Relaxed crystal structures

Na3Bi (P63/mmc), relaxed in PBE:
{"group": "P6_3/mmc", "cell": {"a": 5.478, "c": 9.747}, "sites": [["Na", "4f", "1/3", "2/3", 0.5825], ["Na", "2b", 0, 0, 0.25], ["Bi", "2c", "1/3", "2/3", 0.25]]}

Li3Bi (P63/mmc), relaxed in PBE:
{"group": "P6_3/mmc", "cell": {"a": 4.794, "c": 8.519}, "sites": [["Li", "4f", "1/3", "2/3", 0.5877], ["Li", "2b", 0, 0, 0.25], ["Bi", "2c", "1/3", "2/3", 0.25]]}

K3Bi (P63/mmc), relaxed in PBE:
{"group": "P6_3/mmc", "cell": {"a": 6.237, "c": 11.085}, "sites": [["K", "4f", "1/3", "2/3", 0.5806], ["K", "2b", 0, 0, 0.25], ["Bi", "2c", "1/3", "2/3", 0.25]]}

K2LiBi (P63/mmc), relaxed in PBE:
{"group": "P6_3/mmc", "cell": {"a": 5.412, "c": 11.704}, "sites": [["K", "4f", "1/3", "2/3", 0.5896], ["Li", "2b", 0, 0, 0.25], ["Bi", "2c", "1/3", "2/3", 0.25]]}

NaLi2Bi (P63/mmc), relaxed in PBE:
{"group": "P6_3/mmc", "cell": {"a": 5.217, "c": 8.516}, "sites": [["Li", "4f", "1/3", "2/3", 0.5825], ["Na", "2b", 0, 0, 0.25], ["Bi", "2c", "1/3", "2/3", 0.25]]}

K2MgSn (P63/mmc), relaxed in PBE:
{"group": "P6_3/mmc", "cell": {"a": 5.294, "c": 12.478}, "sites": [["K", "4f", "1/3", "2/3", 0.5885], ["Mg", "2b", 0, 0, 0.25], ["Sn", "2c", "1/3", "2/3", 0.25]]}

Li2MgSn (P63/mmc), relaxed in PBE:
{"group": "P6_3/mmc", "cell": {"a": 4.85, "c": 8.617}, "sites": [["Li", "4f", "1/3", "2/3", 0.5817], ["Mg", "2b", 0, 0, 0.25], ["Sn", "2c", "1/3", "2/3", 0.25]]}

IrAl3 (P63/mmc), relaxed in PBE:
{"group": "P6_3/mmc", "cell": {"a": 4.297, "c": 7.797}, "sites": [["Al", "4f", "1/3", "2/3", 0.579], ["Al", "2b", 0, 0, 0.25], ["Ir", "2c", "1/3", "2/3", 0.25]]}

CsAu (P63/mmc), relaxed in PBE:
{"group": "P6_3/mmc", "cell": {"a": 4.954, "c": 19.923}, "sites": [["Cs", "4f", "1/3", "2/3", 0.6355], ["Au", "2b", 0, 0, 0.25], ["Au", "2c", "1/3", "2/3", 0.25]]}

Li2CaSn (P63/mmc), relaxed in PBE:
{"group": "P6_3/mmc", "cell": {"a": 5.275, "c": 8.592}, "sites": [["Li", "4f", "1/3", "2/3", 0.578], ["Ca", "2b", 0, 0, 0.25], ["Sn", "2c", "1/3", "2/3", 0.25]]}
